Relaxed structures: Mg3Ba on amorphous Al2O3

The learned potential PET-MAD made the oxide and the electrode by melting and quenching. DFT then relaxed the atoms toward forces of 0.1 eV/Å.

A periodic stack of oxide and electrode (Al58Ba9Mg27O87), relaxed in r2SCAN:
181
Lattice="10.5 0 0 0 10.5 0 0 0 28.2341" pbc="T T T"
O 9.073 2.297 0.084
O 0.937 6.573 0.221
Al 1.742 2.846 0.378
O 9.194 5.691 0.444
O 9.006 8.219 0.394
O 6.603 6.625 0.496
Al 8.697 10.036 0.539
Al 4.857 1.121 0.582
O 3.511 2.294 0.574
O 1.215 1.177 1.088
O 0.275 3.742 1.118
Al 5.263 5.701 1.203
O 2.529 8.978 1.319
O 3.628 6.237 1.491
Al 7.716 7.6 1.47
Al 0.098 5.491 1.607
Al 9.455 2.34 1.85
O 7.33 9.278 1.771
O 9.373 0.51 1.876
O 5.788 1.039 2.09
O 7.949 3.154 2.48
O 5.925 4.854 2.555
Al 0.562 0.559 2.659
O 1.249 6.004 2.868
Al 2.207 9.121 2.963
Al 6.556 10.159 3.015
Al 7.763 4.921 3.102
Al 2.938 6.267 3.096
O 7.504 6.839 3.086
Al 6.589 2.244 3.165
O 9.514 5.236 3.154
O 0.417 9.333 3.314
O 0.029 2.131 3.367
O 2.348 0.332 3.465
O 3.463 4.886 4.029
O 2.89 7.825 3.955
O 7.264 0.881 4.132
O 5.265 2.836 4.151
Al 5.274 4.647 4.235
O 5.839 9.024 4.194
Al 0.215 5.804 4.331
Al 6.645 7.423 4.53
O 7.173 4.469 4.723
Al 0.179 2.686 5.029
Al 0.011 9.002 5.016
O 5.366 6.285 5.051
Al 2.446 0.529 5.202
O 0.893 4.374 5.234
O 0.492 7.284 5.295
Al 2.684 4.544 5.627
O 4.184 0.649 5.709
Al 2.383 7.841 5.736
Al 7.902 0.863 5.843
O 1.401 1.744 5.827
Al 4.958 2.292 5.803
O 9.069 2.417 5.792
O 1.635 9.504 5.809
Al 5.196 9.65 5.798
O 9.175 9.86 5.791
O 7.449 7.618 6.067
Al 7.814 3.671 6.157
O 3.926 3.567 6.329
O 2.858 6.185 6.374
O 4.108 8.383 6.374
O 6.627 2.326 6.505
Al 4.582 6.673 6.636
O 6.677 10.138 6.602
Al 8.107 9.071 7.209
O 8.193 4.93 7.279
Al 7.384 6.473 7.482
O 5.669 6.327 7.935
Ba 0.522 0.596 8.115
O 8.374 7.641 8.358
Ba 10.318 5.519 8.828
Ba 6.582 1.862 9.271
Mg 5.117 5.917 9.925
Ba 8.511 8.851 10.775
Mg 9.951 2.466 10.991
Mg 1.863 0.401 11.449
Mg 7.648 4.699 11.547
Mg 4.944 10.255 12.442
Ba 3.547 3.4 12.52
Ba 2.033 7.54 12.592
Mg 5.905 7.109 12.849
Mg 7.396 1.82 12.932
Mg 10.204 0.555 13.637
Mg 9.781 3.72 13.726
Mg 8.8 6.616 13.784
Mg 7.608 9.478 14.289
Mg 6.73 4.223 14.719
Mg 2.5 0.198 14.754
Mg 4.205 6.015 15.109
Mg 4.86 8.908 15.278
Mg 5.449 1.372 15.477
Mg 1.25 5.52 15.609
Mg 10.197 8.482 15.703
Mg 8.389 1.783 15.936
Mg 0.77 2.454 16.091
Mg 6.981 7.023 16.384
Mg 9.105 4.88 16.698
Mg 3.426 3.7 16.791
Mg 7.278 9.828 17.557
Mg 10.49 0.087 17.939
Mg 3.046 1.006 17.855
Ba 2.801 7.731 18.07
Mg 9.429 7.548 18.571
Ba 6.274 3.085 18.888
Ba 0.744 3.711 19.506
O 2.293 6.371 20.335
O 5.148 5.182 20.519
O 9.942 7.462 20.588
O 6.196 1.793 21.133
O 8.2 4.792 21.219
Al 6.646 5.521 21.335
Al 3.728 5.888 21.266
Al 0.911 6.83 21.36
O 6.974 7.274 21.366
Al 8.645 7.956 21.701
O 8.153 9.6 21.921
Al 7.042 0.415 21.971
O 0.435 5.139 22.073
O 4.29 7.313 22.273
Al 5.841 8.152 22.445
Al 6.117 2.783 22.592
Al 9.223 5.082 22.601
O 5.575 9.913 22.646
O 2.99 5.222 22.76
O 1.45 7.695 22.802
O 6.186 4.585 22.981
O 7.466 1.692 23.191
O 9.254 6.922 23.16
Al 1.462 4.799 23.524
Al 2.982 6.956 23.636
O 4.84 2.062 23.697
O 9.26 3.842 23.803
Al 4.6 0.162 23.896
O 6.557 7.435 23.903
O 2.879 0.608 24.313
O 1.592 3.222 24.341
Al 5.955 5.762 24.305
Al 0.143 7.425 24.316
Al 3.145 2.401 24.413
Al 8.495 2.413 24.389
O 1.412 6.17 24.669
O 3.393 8.536 24.72
O 0.415 9.227 24.848
O 4.332 6.176 24.854
O 9.808 1.423 25.122
Al 2.11 9.711 25.13
Al 7.611 7.67 25.394
O 5.425 0.298 25.463
O 7.95 9.465 25.534
Al 9.561 10.175 25.65
Al 5.566 2.06 25.66
O 7.294 2.4 25.701
Al 0.408 2.814 25.674
O 7.03 5.874 25.728
O 4.025 2.966 25.847
O 9.438 7.266 25.912
Al 4.421 7.581 25.878
O 10.17 4.146 26.424
O 6 8.168 26.385
Al 6.371 9.872 26.67
O 2.209 9.927 26.911
O 1.344 2.052 26.974
O 3.442 7.455 27.335
Al 6.723 5.42 27.363
O 9.99 10.241 27.384
Al 7.481 2.202 27.522
O 5.635 2.194 27.578
Al 4.09 3.475 27.558
Al 9.895 7.028 27.631
Al 1.02 0.48 27.725
O 7.403 0.346 27.762
O 7.559 4.002 27.753
O 5.072 4.918 27.846
Al 9.346 4.039 27.902
O 2.543 4.378 27.906
O 4.8 10.041 28.027
Al 3.312 9.1 28.066
Al 2.602 6.12 28.19

A periodic stack of oxide and electrode (Al58Ba9Mg27O87), relaxed in r2SCAN:
181
Lattice="10.5 0 0 0 10.5 0 0 0 27.5895" pbc="T T T"
O 2.354 1.965 0.23
O 7.17 2.763 0.198
O 6.832 7.828 0.536
Al 8.278 1.48 0.73
O 2.185 9.984 0.778
Al 2.084 8.177 0.872
Al 0.283 10.209 0.939
O 4.039 8.157 1.047
O 5.149 3.892 1.058
Al 6.957 4.426 1.129
O 0.264 3.41 1.202
Al 1.364 4.925 1.321
O 0.345 8.542 1.64
Al 2.408 1.03 1.684
O 2.018 6.686 1.869
O 10.3 5.568 2.103
O 8.667 0.857 2.27
O 6.622 5.815 2.303
Al 7.149 7.473 2.293
O 0.821 0.769 2.391
Al 4.162 3.611 2.507
O 7.915 3.813 2.484
Al 9.662 3.955 2.458
O 2.634 4.425 2.486
Al 10.466 7.213 2.718
O 3.669 1.816 2.77
Al 4.303 8.303 2.777
O 6.029 8.615 3.101
O 8.706 7.59 3.156
Al 9.931 1.13 3.44
Al 2.446 5.921 3.536
O 3.572 9.654 3.704
O 3.935 6.912 3.826
O 10 2.896 3.851
Al 6.952 4.751 3.91
O 5.076 4.131 3.96
Al 4.099 0.841 4.167
O 1.004 6.869 4.171
O 5.838 0.647 4.574
O 8.824 5.318 4.606
Al 6.228 9.419 4.698
O 9.839 0.183 4.857
O 2.441 4.749 4.939
O 6.673 6.396 4.856
Al 8.371 7.069 4.898
O 7.42 3.276 5.14
Al 9.155 3.694 5.203
Al 5.033 6.81 5.256
O 7.649 8.849 5.451
Al 4.017 4.138 5.642
Al 3.27 9.325 5.566
O 3.218 0.607 5.706
Al 6.418 1.967 5.738
O 4.944 8.582 5.709
Al 0.879 7.187 5.91
O 9.731 7.781 5.923
Al 9.232 9.53 5.938
O 4.826 2.6 6.108
Al 1.375 4.294 6.3
O 2.147 8.303 6.315
O 4.518 5.647 6.405
O 10.278 3.624 6.502
O 2.693 3.363 6.973
O 7.039 1.189 7.143
O 1.077 5.867 7.074
Al 3.514 1.766 7.16
O 9.205 10.135 7.574
Al 8.598 1.285 7.96
Ba 3.217 6.545 8.413
Ba 6.847 8.977 8.658
Ba 9.8 4.603 8.997
Mg 3.668 0.076 9.446
Ba 0.252 10.101 9.681
Ba 6.125 2.556 9.811
Mg 6.21 5.958 10.948
Mg 8.976 7.511 11.431
Mg 3.118 8.505 11.496
Mg 2.45 1.256 12.014
Mg 5.279 10.496 12.014
Mg 8.171 10.225 12.316
Mg 10.119 2.142 12.773
Mg 8.333 5.113 13.092
Mg 5.881 7.755 13.304
Mg 0.495 9.519 13.34
Mg 7.221 2.313 13.441
Ba 1.742 5.439 13.485
Mg 5.485 4.769 13.983
Mg 4.34 1.973 14.132
Mg 3.361 9.5 14.437
Mg 8.517 8.044 14.858
Mg 6.304 10.3 14.909
Mg 1.525 1.539 15.103
Mg 9.39 3.584 15.584
Mg 9.106 0.565 15.696
Mg 4.481 6.977 16.069
Mg 6.474 2.549 16.299
Mg 3.653 3.943 16.364
Mg 7.255 5.715 16.516
Mg 3.959 0.825 16.985
Ba 1.379 8.713 17.942
Ba 6.673 9.204 18.405
Ba 0.925 2.401 18.632
Mg 8.007 3.632 18.566
Mg 5.146 4.866 18.764
Al 3.634 0.31 19.81
O 1.945 10.473 20.231
O 7.271 0.614 20.311
O 8.072 8.563 20.441
O 4.417 1.819 20.518
O 2.045 3.127 20.808
O 4.815 4.617 20.782
O 9.916 1.201 20.902
Al 9.003 2.823 20.989
O 4.791 9.955 21.017
Al 8.606 10.207 21.07
Al 5.838 0.982 21.197
Al 3.744 3.261 21.265
Al 0.753 0.168 21.474
O 9.918 4.36 21.495
Al 7.546 7.362 21.548
O 5.682 7.364 21.564
O 10.192 9.309 21.804
Al 1.108 4.157 21.868
Al 5.663 5.607 21.929
O 7.449 5.578 21.887
O 2.29 5.365 22.239
Al 4.745 8.714 22.234
O 6.108 1.709 22.747
O 8.427 2.862 22.742
O 8.206 10.426 22.799
Al 8.626 4.661 22.974
O 3.973 3.299 23.087
O 8.14 7.788 23.14
O 1.274 0.444 23.176
O 3.287 8.88 23.275
Al 9.353 9.106 23.422
O 0.915 3.254 23.451
Al 3.359 4.933 23.502
Al 7.794 1.435 23.646
O 4.99 5.681 23.608
O 5.675 9.151 23.69
Al 1.809 9.469 24.038
O 9.859 5.349 24.115
Al 0.554 1.712 24.204
Al 5.155 2.312 24.153
Al 7.07 8.388 24.421
O 0.355 8.546 24.381
O 7.524 4.757 24.591
O 4.101 1.021 24.736
O 9.444 1.176 24.722
Al 0.747 4.471 24.717
Al 4.259 9.721 24.708
O 2.328 5.28 24.89
O 6.67 1.441 25.081
O 8.392 9.289 25.12
Al 5.901 5.386 25.173
O 1.494 1.918 25.649
O 5.208 3.702 25.589
O 6.684 7.088 25.554
O 2.631 9.844 25.566
Al 8.91 5.01 25.729
O 10.262 3.874 26.096
Al 0.197 7.983 26.088
Al 9.127 0.103 26.161
O 5.29 9.331 26.203
Al 2.974 1.069 26.286
O 9.426 6.772 26.35
Al 6.138 0.408 26.421
Al 2.764 5.942 26.478
O 4.487 6.387 26.466
O 1.75 7.422 26.811
Al 7.798 6.984 26.94
O 10.29 9.466 26.917
O 4.782 1.309 27.16
Al 0.736 2.699 27.209
Al 5.466 2.923 27.187
O 7.648 5.248 27.243
O 7.656 0.19 27.253
O 2.023 4.674 27.347
Al 5.163 7.868 27.258
O 9.938 1.289 27.505

A periodic stack of oxide and electrode (Al58Ba9Mg27O87), relaxed in r2SCAN:
181
Lattice="10.5 0 0 0 10.5 0 0 0 28.2039" pbc="T T T"
O 8.355 8.359 0.133
O 0.708 0.661 0.265
O 6.127 0.013 0.36
O 8.321 1.871 0.462
O 5.743 7.381 0.542
Al 6.577 5.871 0.824
Al 6.676 8.84 0.775
Al 9.496 7.2 0.893
Al 9.867 1.418 1.116
Al 2.188 1.377 1.29
Al 3.585 6.025 1.342
O 5.096 4.972 1.46
Al 2.058 8.735 1.503
Al 7.178 0.849 1.745
O 8.055 6.421 1.838
O 0.556 7.71 1.759
O 3.219 2.705 1.993
O 6.141 2.148 2.277
Al 4.914 3.326 2.321
O 3.294 7.634 2.282
O 2.361 10.326 2.264
O 8.95 0.63 2.449
O 0.645 1.976 2.371
O 2.306 5.222 2.368
O 6.96 9.518 2.405
Al 1.17 6.453 2.981
O 10.117 5.718 3.325
Al 2.518 3.568 3.39
Al 8.406 6.168 3.529
Al 10.112 1.097 3.639
O 4.256 4.027 3.879
Al 2.301 0.195 3.999
Al 9.972 4.053 4.041
Al 3.625 7.819 4.117
Al 6.933 9.071 4.098
O 2.719 1.839 4.432
O 8.234 4.627 4.436
O 1.727 7.389 4.368
O 5.461 8.107 4.41
O 1.231 4.14 4.528
O 8.011 7.553 4.531
O 0.594 10.44 4.568
O 9.729 2.402 4.699
O 3.314 9.507 4.771
O 7.281 10.471 5.066
O 3.924 6.488 5.369
Al 4.44 4.781 5.453
Al 3.711 2.07 5.888
O 5.417 2.239 5.892
Al 5.425 7.315 6.039
Al 7.571 4.44 6.104
Al 1.154 7.404 6.054
Al 6.773 1.197 6.209
O 5.972 5.289 6.195
O 9.978 8.148 6.221
Al 0.167 9.812 6.232
Al 1.55 4.294 6.29
Al 8.422 7.323 6.306
O 3.254 3.774 6.375
Al 9.662 2.25 6.479
O 7.923 2.711 6.622
Al 3.307 9.634 6.576
O 1.682 8.978 6.783
O 8.531 5.677 6.94
O 1.322 5.917 6.856
O 9.862 0.605 7.018
O 3.316 0.798 7.021
O 6.893 7.866 7.002
O 0.307 3.383 7.077
O 4.588 8.582 7.115
O 6.535 0.314 7.752
Al 6.064 9.125 8.137
Ba 10.363 5.284 8.948
Ba 4.598 1.687 9.213
Ba 8.737 0.561 9.432
Ba 6.353 5.91 9.389
Mg 9.008 8.024 11.018
Mg 1.031 2.385 11.104
Mg 3.103 4.667 11.11
Mg 5.836 8.96 11.085
Ba 1.996 8.904 11.433
Mg 8.64 3.533 11.747
Mg 6.599 0.97 12.684
Mg 3.367 1.606 12.689
Mg 5.669 3.859 12.734
Mg 0.618 5.528 12.668
Mg 4.54 6.694 13.123
Mg 9.578 0.05 13.434
Mg 4.574 9.544 14.007
Mg 0.461 2.697 14.088
Ba 7.944 6.993 14.116
Mg 2.967 4.231 14.204
Mg 7.922 3.167 14.73
Mg 2.256 7.534 15.037
Mg 2.045 0.333 15.249
Mg 4.958 1.972 15.165
Mg 7.191 10.367 15.572
Mg 5.452 4.869 15.656
Mg 0.397 5.143 16.084
Mg 5.219 7.714 16.373
Mg 10.056 8.852 16.385
Mg 2.784 3.004 17.059
Mg 4.47 10.491 17.428
Mg 8.23 5.674 17.527
Ba 9.713 1.855 17.735
Mg 7.419 8.655 18.228
Ba 0.672 7.141 19.445
Ba 5.174 5.24 19.458
O 8.917 1.308 20.043
Al 8.296 10.142 20.393
O 6.41 3.23 20.908
Al 7.833 2.212 21.052
O 2.105 9.255 21.093
O 9.838 9.403 21.181
O 3.039 6.396 21.334
O 6.686 5.991 21.415
O 9.564 6.461 21.404
O 4.408 1.147 21.53
O 7.103 0.583 21.577
O 1.076 1.622 21.613
O 5.002 8.638 21.627
Al 8.278 5.266 21.72
Al 0.798 10.242 21.701
O 3.431 3.5 21.822
O 8.979 3.484 21.768
Al 3.238 8.131 21.778
Al 5.127 2.759 21.927
Al 2.809 1.783 21.998
Al 5.557 10.337 22.065
Al 6.35 7.536 22.162
Al 9.383 8.02 22.261
Al 0.092 3.025 22.443
Al 2.709 5.05 22.446
O 7.748 8.456 22.504
O 0.932 4.668 22.749
O 0.696 10.039 23.437
O 8.442 5.529 23.538
O 2.908 7.991 23.526
O 0.029 7.52 23.613
O 2.823 1.316 23.7
O 5.323 2.691 23.669
Al 10.243 5.77 23.753
O 5.83 7.144 23.836
O 5.258 10.328 23.8
O 3.683 5.291 23.984
O 0.147 2.407 24.088
Al 4.126 7.008 24.393
Al 1.295 0.835 24.514
Al 1.34 8.512 24.452
Al 4.423 1.327 24.584
Al 7.137 6.152 24.662
Al 4.806 4.027 24.78
O 6.111 4.956 25.331
O 10.482 5.135 25.405
Al 5.519 9.447 25.372
O 1.93 9.866 25.518
O 3.801 2.844 25.609
Al 0.136 3.237 25.741
O 1.78 7.159 25.795
O 4.377 8.043 25.847
O 8.261 6.743 25.929
O 7.088 9.191 25.927
O 4.753 0.382 26.085
O 1.141 1.655 26.137
O 10.088 9.224 26.435
O 9.038 3.47 26.532
Al 8.518 8.494 26.521
Al 2.57 2.562 26.794
Al 8.957 5.304 26.775
O 1.528 3.982 26.901
Al 1.252 5.764 26.861
Al 2.989 7.835 26.93
Al 0.985 10.096 27.026
O 6.008 2.569 27.346
Al 5.107 1.142 27.629
Al 7.607 3.089 27.597
O 10.2 6.11 27.837
O 2.813 6.339 27.947
O 3.294 1.498 28.019
O 7.576 4.879 27.951
O 2.224 9.028 27.987

A periodic stack of oxide and electrode (Al58Ba9Mg27O87), relaxed in r2SCAN:
181
Lattice="10.5 0 0 0 10.5 0 0 0 27.2986" pbc="T T T"
O 7.891 3.046 0.099
O 8.878 5.6 0.144
O 8.124 0.319 0.216
Al 4.856 5.047 0.428
O 5.261 3.275 0.705
Al 7.65 6.883 0.651
O 5.87 6.404 0.791
O 3.124 5.226 0.886
O 3.768 8.366 0.982
O 4.504 0.604 1.092
Al 2.15 7.422 1.166
Al 0.694 2.003 1.348
Al 2.896 10.047 1.262
O 0.676 6.202 1.36
Al 6.862 3.138 1.588
O 6.958 8.491 1.558
Al 8.443 0.611 1.9
O 1.539 3.412 1.851
Al 5.284 7.905 1.912
O 1.496 8.98 1.892
O 2.046 0.997 2.002
O 8.465 6.71 2.267
O 6.898 1.437 2.356
O 9.743 1.781 2.359
Al 2.083 5.023 2.456
O 9.281 9.683 2.46
Al 5.303 0.661 2.679
O 6.809 4.385 2.761
Al 10.072 6.213 2.795
O 2.663 6.729 2.816
Al 8.19 8.371 2.841
Al 2.643 2.405 3.097
O 5.106 9.444 3.061
Al 0.447 9.172 3.32
O 3.291 4.08 3.456
O 5.3 6.945 3.571
O 4.216 1.621 3.696
O 0.608 5.14 3.739
O 10.006 7.71 3.833
Al 10.229 1.534 4.046
Al 6.56 5.557 4.039
O 1.326 2.239 4.333
Al 3.387 7.198 4.334
O 7.548 8.61 4.494
O 0.222 10.405 4.543
Al 5.791 8.966 4.648
O 1.916 8.429 4.78
O 8.71 1.303 4.924
O 7.955 6.067 4.999
Al 3.911 4.391 5.07
O 5.851 0.157 5.258
Al 8.868 7.5 5.306
O 5.589 4.814 5.378
Al 4.554 1.544 5.522
Al 1.015 5.159 5.47
O 2.829 5.804 5.459
O 4.328 8.344 5.528
Al 7.239 1.118 5.915
O 3.452 2.973 5.959
Al 2.943 9.4 5.967
Al 9.613 0.076 6.086
O 3.056 0.611 6.064
Al 1.821 2.144 6.071
O 6.049 2.36 6.217
O 0.065 6.443 6.205
Al 0.843 7.996 6.251
O 9.748 8.779 6.341
O 0.863 3.716 6.455
O 0.281 1.308 6.824
Al 6.66 3.96 6.813
O 8.434 3.596 6.885
O 8.145 0.255 7.137
O 2.059 8.679 7.309
Al 9.987 2.968 7.484
Ba 4.266 6.783 7.993
Ba 8.828 5.996 8.578
Mg 7.372 9.909 8.763
Ba 0.895 10.325 9.168
Mg 5.833 3.871 9.667
Mg 1.631 3.801 9.815
Mg 9.15 2.806 10.418
Mg 1.679 6.801 10.638
Mg 3.711 1.516 10.794
Mg 8.864 0.118 11.706
Mg 9.696 7.869 11.832
Ba 5.832 8.514 11.792
Mg 6.394 1.857 11.896
Mg 7.383 4.969 12.179
Mg 1.12 1.918 12.413
Mg 0.002 4.899 12.4
Mg 2.192 9.335 12.435
Ba 3.691 4.904 12.901
Mg 8.98 2.515 13.544
Mg 3.804 1.262 13.895
Mg 10.351 10.116 14.303
Mg 0.967 7.077 14.377
Mg 8.255 7.139 14.44
Mg 7.228 10.494 14.371
Mg 6.293 3.105 14.723
Mg 0.892 3.721 15.152
Mg 3.406 8.874 15.222
Mg 8.553 1.534 16.546
Mg 3.759 3.44 16.551
Mg 6.215 8.431 16.599
Mg 5.288 0.853 16.679
Mg 9.318 8.807 16.969
Ba 1.494 0.91 17.804
Ba 7.482 5.15 18.084
Ba 1.568 6.117 18.09
O 9.65 6.146 19.459
Al 9.838 7.961 19.744
Ba 7.268 10.357 19.651
O 2.812 0.463 20.335
O 0.028 0.651 20.276
O 1.051 8.342 20.674
Al 9.54 5.081 20.845
Al 1.319 10.127 20.832
O 7.705 4.65 20.896
O 7.918 1.976 20.99
O 8.668 8.438 20.964
O 10.351 3.46 21.093
Al 3.686 1.697 21.196
Al 9.632 1.828 21.175
O 5.129 2.848 21.186
O 1.122 5.717 21.222
O 6.251 7.243 21.646
O 2.734 3.138 21.691
Al 6.838 3.172 21.726
Al 1.323 4.106 21.881
Al 1.917 7.197 21.855
O 3.633 5.74 22.06
O 3.453 8.26 22.094
Al 4.254 4.103 22.194
Al 7.374 5.893 22.301
Al 7.527 8.434 22.262
O 9.194 5.826 22.419
Al 4.714 7.043 22.526
O 7.063 10.034 22.587
O 1.564 10.287 22.602
O 4.143 0.808 22.781
O 6.132 4.709 22.823
O 9.568 1.125 22.879
Al 3.24 9.788 22.954
Al 7.86 0.813 23.424
O 6.705 2.155 23.37
O 0.818 4.454 23.535
O 1.14 7.36 23.588
Al 10.405 6.036 23.664
O 7.674 7.358 23.654
Al 0.466 0.532 23.753
O 4.355 3.474 23.901
Al 5.048 1.848 23.958
O 5.12 6.722 24.247
O 1.147 1.93 24.636
Al 5.294 4.921 24.617
O 3.218 9.12 24.598
Al 0.367 3.53 24.955
Al 6.685 7.263 25.121
Al 1.568 8.398 25.094
O 0.695 9.977 25.148
O 8.148 0.449 25.152
O 9.741 5.759 25.225
O 9.185 3.129 25.318
O 6.839 5.32 25.513
O 4.846 1.097 25.59
O 5.861 9.071 25.742
Al 4.274 9.831 25.85
Al 1.536 0.973 26.131
Al 8.339 4.538 26.127
O 4.221 4.777 26.072
O 1.034 4.457 26.349
Al 7.493 9.655 26.314
Al 8.759 1.705 26.447
O 7.87 7.886 26.42
O 1.38 7.393 26.576
O 2.766 2.406 26.789
Al 2.672 4.18 26.792
Al 0.099 6.01 26.841
O 2.731 10.288 26.778
O 0.088 1.508 27.076
Al 4.419 1.896 27.178

A periodic stack of oxide and electrode (Al58Ba9Mg27O87), relaxed in r2SCAN:
181
Lattice="10.5 0 0 0 10.5 0 0 0 26.3318" pbc="T T T"
O 7.633 8.359 0.071
Al 9.908 3.278 0.381
O 1.939 5.928 0.623
O 6.962 5.622 0.682
Al 0.281 6.3 0.694
O 1.195 3.169 1.056
O 4.337 1.637 1.235
O 9.114 1.84 1.2
O 4.171 4.56 1.259
O 9.842 4.881 1.308
O 6.706 0.14 1.441
O 6.583 3.206 1.445
O 2.595 9.518 1.36
Al 4.92 10.31 1.485
Al 9.985 0.301 1.591
Al 7.43 1.694 1.743
Al 7.314 8.946 1.759
O 0.294 7.665 1.897
O 5.525 8.545 1.911
Al 2.855 5.49 2.007
Al 4.913 3.116 2.052
O 0.928 0.96 2.278
Al 1.883 8.271 2.392
O 8.983 9.564 2.427
Al 7.021 5.81 2.457
O 3.151 7.112 2.736
O 7.826 7.391 2.651
Al 1.377 2.786 2.783
Al 2.475 0.293 2.914
Al 9.601 4.628 3.049
Al 4.811 7.582 3.215
Al 9.464 7.852 3.168
O 4.243 10.47 3.196
O 7.893 4.531 3.338
O 2.152 4.556 3.345
O 5.547 5.979 3.406
O 7.513 1.754 3.479
O 10.355 3.169 3.664
O 2.547 1.896 3.771
O 5.344 3.335 3.753
O 9.929 6.133 3.776
O 1.647 9.395 3.778
Al 7.138 3.312 4.41
O 4.97 8.472 4.732
O 9.763 0.464 4.899
Al 7.968 0.796 4.883
Al 4.929 4.708 4.86
O 9.901 8.235 4.927
Al 4.865 10.258 4.863
Al 2.373 5.072 5.114
Al 0.468 9.629 5.117
Al 10.118 2.212 5.174
O 3.826 6.105 5.316
O 6.426 0.295 5.488
Al 2.731 2.116 5.532
Al 10.03 6.493 5.488
O 8.39 2.486 5.622
O 3.466 3.725 5.646
O 6.441 4.372 5.759
O 3.612 0.578 5.901
O 1.013 5.698 5.958
O 1.067 2.433 6.077
Al 4.641 7.459 6.163
O 8.821 6.064 6.644
O 1.189 9.645 6.668
Al 7.176 5.476 7.104
O 5.968 6.783 7.058
O 3.838 8.58 7.202
Al 2.801 10.014 7.357
Ba 6.105 1.933 7.734
Ba 0.212 4.203 8.023
Ba 9.839 8.693 8.361
Ba 5.051 7.845 9.358
Mg 2.9 1.31 9.564
Mg 7.339 4.436 10.037
Mg 10.427 1.722 10.798
Mg 1.741 6.603 10.829
Mg 1.658 9.473 10.807
Mg 7.661 0.042 10.96
Mg 2.409 3.779 11.408
Mg 9.971 4.76 11.542
Mg 5.196 2.425 11.588
Mg 9.816 7.747 12.191
Mg 4.878 9.841 12.465
Mg 8.031 2.694 12.639
Mg 2.517 1.085 12.682
Mg 10.129 0.003 13.132
Ba 5.369 5.785 13.421
Mg 2.266 8.541 13.534
Mg 0.287 2.823 13.79
Mg 1.432 5.671 13.76
Mg 7.445 9.066 13.978
Mg 8.922 5.664 14.233
Mg 5.909 1.407 14.494
Mg 3.275 3.229 14.65
Mg 10.266 8.262 15.293
Mg 1.661 0.53 15.485
Mg 4.597 9.246 15.455
Mg 7.744 3.495 15.806
Mg 8.958 0.624 15.999
Mg 3.029 6.534 16.277
Ba 0.521 3.771 17.436
Ba 7.401 6.978 17.406
Ba 5.084 3.134 18.282
Ba 1.045 9.256 18.621
Al 2.694 5.765 19.007
O 2.771 3.947 19.267
Al 8.346 4.355 19.419
O 6.656 5.029 19.564
O 3.56 8.834 19.816
O 6.699 10.184 19.805
O 8.254 2.538 20.017
O 9.24 8.108 19.961
O 1.431 6.823 20.141
O 0.327 3.153 20.188
O 3.968 6.184 20.203
O 6.194 7.827 20.289
Al 5.12 9.376 20.286
O 0.418 0.518 20.461
Al 5.688 6.112 20.506
Al 7.748 8.834 20.493
Al 7.112 1.283 20.57
Al 2.014 3.17 20.62
Al 9.739 1.787 20.83
O 5.604 2.096 20.811
O 9.416 5.336 20.814
Al 10.24 6.921 20.819
Al 2.851 7.663 20.977
O 2.701 1.701 21.427
O 8.437 0.492 21.539
Al 1.592 0.282 21.708
Al 10.416 4.247 21.826
O 1.87 9.011 21.798
O 4.783 10.295 21.779
O 1.722 4.371 21.947
Al 4.394 1.805 22.059
O 7.683 8.572 22.245
O 6.134 5.839 22.262
O 9.933 2.642 22.397
O 4.376 3.757 22.543
O 3.246 6.849 22.522
O 10.485 7.248 22.638
Al 3.104 5.057 22.762
Al 6.608 7.4 23
Al 8.398 10.062 23.072
Al 5.979 4.256 23.175
O 0.841 0.122 23.326
O 7.302 3.058 23.276
Al 0.906 8.746 23.31
O 9.754 4.83 23.488
Al 5.151 10.039 23.478
O 5.175 8.264 23.639
O 4.525 1.217 23.792
O 6.824 10.447 23.826
Al 9.204 3.16 23.941
Al 9.443 6.478 23.938
O 9.545 9.069 24.045
O 8.909 1.188 24.273
Al 7.168 1.591 24.293
O 7.63 6.764 24.316
Al 3.673 7.273 24.279
O 3.07 5.507 24.463
O 2.321 8.542 24.657
Al 0.121 0.755 24.84
O 5.737 4.552 24.933
O 0.259 2.641 25.138
O 3.483 3.102 25.503
O 1.869 0.801 25.632
Al 4.559 1.624 25.629
O 8.534 3.659 25.605
O 10.023 7.018 25.589
O 6.282 2.1 25.659
Al 4.114 4.914 25.744
O 4.792 6.801 25.708
Al 9.251 8.66 25.733
Al 1.903 2.544 25.912
Al 6.588 6.926 25.868
Al 2.708 9.784 25.928
O 4.433 10.26 25.942
Al 6.881 3.917 26.165
O 10.127 10.112 26.282
